Relaxed structures: F-43m GaP(110) on Fm-3m LiF(100)

3 cells of GaP(110) on 8 of LiF(100), with [001] along [011]; the film is strained by +3.2% and −2.7% in the plane and −0.6% along its normal. The learned potential PET-MAD placed the film on the substrate, for up to three pairs of terminations. DFT then relaxed up to 6 Å on each side of the interface, with the rest of the substrate held and the rest of the film rigid, and the same atoms of each slab alone.

The interface (72 F, 30 Ga, 72 Li and 30 P atoms), relaxed in r2SCAN+rVV10:
204
Lattice="5.6093 0 0 0 11.2186 0 0 0 50.4" pbc="T T F"
F 1.407 1.402 7.108
F 4.212 1.402 7.108
F 1.407 4.207 7.108
F 4.212 4.207 7.108
F 1.407 7.011 7.108
F 4.212 7.011 7.108
F 1.407 9.816 7.108
F 4.212 9.816 7.108
Li 0.002 2.803 7.19
Li 2.806 2.803 7.19
Li 0.002 5.607 7.19
Li 2.806 5.607 7.19
Li 0.002 8.412 7.19
Li 2.806 8.412 7.19
Li 0.002 11.217 7.19
Li 2.806 11.217 7.19
F 0.003 0 9.134
F 2.807 0 9.134
Li 1.407 1.404 9.123
Li 4.211 1.404 9.123
F 0.003 2.804 9.134
F 2.807 2.804 9.134
Li 1.407 4.209 9.123
Li 4.211 4.209 9.123
F 0.003 5.609 9.134
F 2.807 5.609 9.134
Li 1.407 7.013 9.123
Li 4.211 7.013 9.123
F 0.003 8.413 9.134
F 2.807 8.413 9.134
Li 1.407 9.818 9.123
Li 4.211 9.818 9.123
Li 0 0 11.123
Li 2.805 0 11.123
F 1.402 1.402 11.123
F 4.207 1.402 11.123
Li 0 2.805 11.123
Li 2.805 2.805 11.123
F 1.402 4.207 11.123
F 4.207 4.207 11.123
Li 0 5.609 11.123
Li 2.805 5.609 11.123
F 1.402 7.012 11.123
F 4.207 7.012 11.123
Li 0 8.414 11.123
Li 2.805 8.414 11.123
F 1.402 9.816 11.123
F 4.207 9.816 11.123
F 0 0 13.106
F 2.805 0 13.106
Li 1.402 1.402 13.106
Li 4.207 1.402 13.106
F 0 2.805 13.106
F 2.805 2.805 13.106
Li 1.402 4.207 13.106
Li 4.207 4.207 13.106
F 0 5.609 13.106
F 2.805 5.609 13.106
Li 1.402 7.012 13.106
Li 4.207 7.012 13.106
F 0 8.414 13.106
F 2.805 8.414 13.106
Li 1.402 9.816 13.106
Li 4.207 9.816 13.106
Li 0 0 15.089
Li 2.805 0 15.089
F 1.402 1.402 15.089
F 4.207 1.402 15.089
Li 0 2.805 15.089
Li 2.805 2.805 15.089
F 1.402 4.207 15.089
F 4.207 4.207 15.089
Li 0 5.609 15.089
Li 2.805 5.609 15.089
F 1.402 7.012 15.089
F 4.207 7.012 15.089
Li 0 8.414 15.089
Li 2.805 8.414 15.089
F 1.402 9.816 15.089
F 4.207 9.816 15.089
F 0 0 17.073
F 2.805 0 17.073
Li 1.402 1.402 17.073
Li 4.207 1.402 17.073
F 0 2.805 17.073
F 2.805 2.805 17.073
Li 1.402 4.207 17.073
Li 4.207 4.207 17.073
F 0 5.609 17.073
F 2.805 5.609 17.073
Li 1.402 7.012 17.073
Li 4.207 7.012 17.073
F 0 8.414 17.073
F 2.805 8.414 17.073
Li 1.402 9.816 17.073
Li 4.207 9.816 17.073
F 1.407 1.403 19.047
F 1.396 7.012 19.043
F 4.205 7.012 19.048
F 4.211 1.403 19.085
Li 2.814 2.807 19.064
Li 5.603 2.811 19.064
F 1.403 4.186 19.062
F 4.205 4.188 19.07
Li 0 5.604 19.063
Li 2.792 5.606 19.057
Li 0.002 8.419 19.063
Li 2.793 8.418 19.057
F 1.403 9.838 19.062
F 4.205 9.836 19.07
Li 2.814 11.216 19.064
Li 5.603 11.212 19.064
Li 1.408 1.403 20.922
F 0.001 5.598 21.026
F 2.784 5.596 21.003
Li 1.384 7.012 21.029
Li 4.2 7.013 21.015
F 0.001 8.427 21.026
F 2.784 8.429 21.003
F 0.038 0.021 21.1
F 2.784 0.046 21.13
Li 4.231 1.403 21.142
F 0.039 2.785 21.1
F 2.785 2.76 21.129
Li 1.402 4.194 21.096
Li 4.199 4.208 21.06
Li 1.401 9.831 21.097
Li 4.198 9.816 21.06
Li 2.793 5.639 22.945
F 4.162 7.013 22.919
Li 2.795 8.384 22.945
F 4.171 4.271 22.989
Li 5.57 5.665 23.033
F 1.403 7.013 22.991
Li 5.57 8.36 23.033
F 4.17 9.754 22.989
F 4.358 1.404 23.069
F 1.412 4.2 23.085
F 1.411 9.826 23.085
Li 2.897 2.859 23.213
Li 5.509 2.97 23.162
Li 5.508 11.054 23.163
Li 2.895 11.165 23.212
F 1.867 1.405 24.159
P 5.442 3.289 25.842
P 5.471 7.016 25.843
P 5.441 10.742 25.842
Ga 1.164 1.406 26.04
Ga 1.027 5.133 26.425
Ga 1.027 8.898 26.425
P 2.751 1.407 27.802
Ga 4.2 3.238 27.823
Ga 4.188 7.016 27.834
Ga 4.199 10.794 27.824
P 2.802 5.13 27.896
P 2.802 8.902 27.897
Ga 1.389 1.407 29.754
P 5.56 3.267 29.771
Ga 1.366 5.141 29.799
P 5.561 7.016 29.775
Ga 1.366 8.893 29.799
P 5.56 10.766 29.771
P 2.766 1.407 31.686
Ga 4.182 3.277 31.686
P 2.766 5.147 31.686
Ga 4.182 7.016 31.686
P 2.766 8.886 31.686
Ga 4.182 10.756 31.686
Ga 1.377 1.407 33.596
P 5.571 3.277 33.596
Ga 1.377 5.146 33.596
P 5.571 7.017 33.596
Ga 1.377 8.886 33.596
P 5.571 10.756 33.596
P 2.766 1.407 35.506
Ga 4.182 3.277 35.505
P 2.766 5.147 35.506
Ga 4.182 7.016 35.505
P 2.766 8.886 35.506
Ga 4.182 10.756 35.505
Ga 1.377 1.407 37.415
P 5.571 3.277 37.415
Ga 1.377 5.146 37.415
P 5.571 7.017 37.415
Ga 1.377 8.886 37.415
P 5.571 10.756 37.415
P 2.743 1.407 39.337
Ga 4.17 3.276 39.301
P 2.743 5.146 39.337
Ga 4.17 7.016 39.301
P 2.743 8.886 39.337
Ga 4.17 10.755 39.301
P 5.574 3.273 41.22
P 5.574 7.013 41.22
P 5.574 10.752 41.22
Ga 1.379 1.403 41.303
Ga 1.379 5.143 41.303
Ga 1.379 8.883 41.303
Ga 3.798 3.27 42.715
Ga 3.798 7.01 42.715
Ga 3.798 10.749 42.715
P 2.623 1.4 43.327
P 2.623 5.139 43.327
P 2.623 8.879 43.327

The strained slab of F-43m GaP(110) alone (30 Ga and 30 P atoms), relaxed in r2SCAN+rVV10:
60
Lattice="5.6093 0 0 0 11.2186 0 0 0 30.72" pbc="T T F"
P 5.434 3.273 6.583
P 5.432 7.013 6.584
P 5.434 10.752 6.583
Ga 0.999 1.404 7.195
Ga 0.998 5.144 7.196
Ga 0.999 8.882 7.196
Ga 4.189 3.277 8.608
Ga 4.189 7.016 8.607
Ga 4.189 10.756 8.607
P 2.774 1.408 8.692
P 2.774 5.147 8.692
P 2.775 8.886 8.692
Ga 1.369 1.41 10.611
P 5.553 3.281 10.575
Ga 1.37 5.15 10.61
P 5.553 7.02 10.574
Ga 1.37 8.889 10.61
P 5.553 10.759 10.574
P 2.771 1.411 12.495
Ga 4.187 3.28 12.495
P 2.771 5.151 12.495
Ga 4.187 7.02 12.495
P 2.771 8.89 12.495
Ga 4.187 10.759 12.495
Ga 1.383 1.41 14.405
P 5.576 3.281 14.405
Ga 1.383 5.15 14.405
P 5.576 7.02 14.405
Ga 1.383 8.889 14.405
P 5.576 10.76 14.405
P 2.771 1.411 16.315
Ga 4.187 3.28 16.315
P 2.771 5.151 16.315
Ga 4.187 7.02 16.315
P 2.771 8.89 16.315
Ga 4.187 10.759 16.315
Ga 1.383 1.41 18.225
P 5.576 3.281 18.225
Ga 1.383 5.15 18.225
P 5.576 7.02 18.225
Ga 1.383 8.889 18.225
P 5.576 10.76 18.225
P 2.748 1.41 20.147
Ga 4.175 3.28 20.11
P 2.748 5.15 20.147
Ga 4.175 7.019 20.11
P 2.748 8.889 20.147
Ga 4.175 10.759 20.11
P 5.579 3.277 22.029
P 5.579 7.016 22.029
P 5.579 10.756 22.029
Ga 1.384 1.407 22.113
Ga 1.384 5.146 22.113
Ga 1.384 8.886 22.113
Ga 3.803 3.274 23.525
Ga 3.803 7.013 23.525
Ga 3.803 10.753 23.525
P 2.628 1.403 24.137
P 2.628 5.143 24.137
P 2.628 8.882 24.137
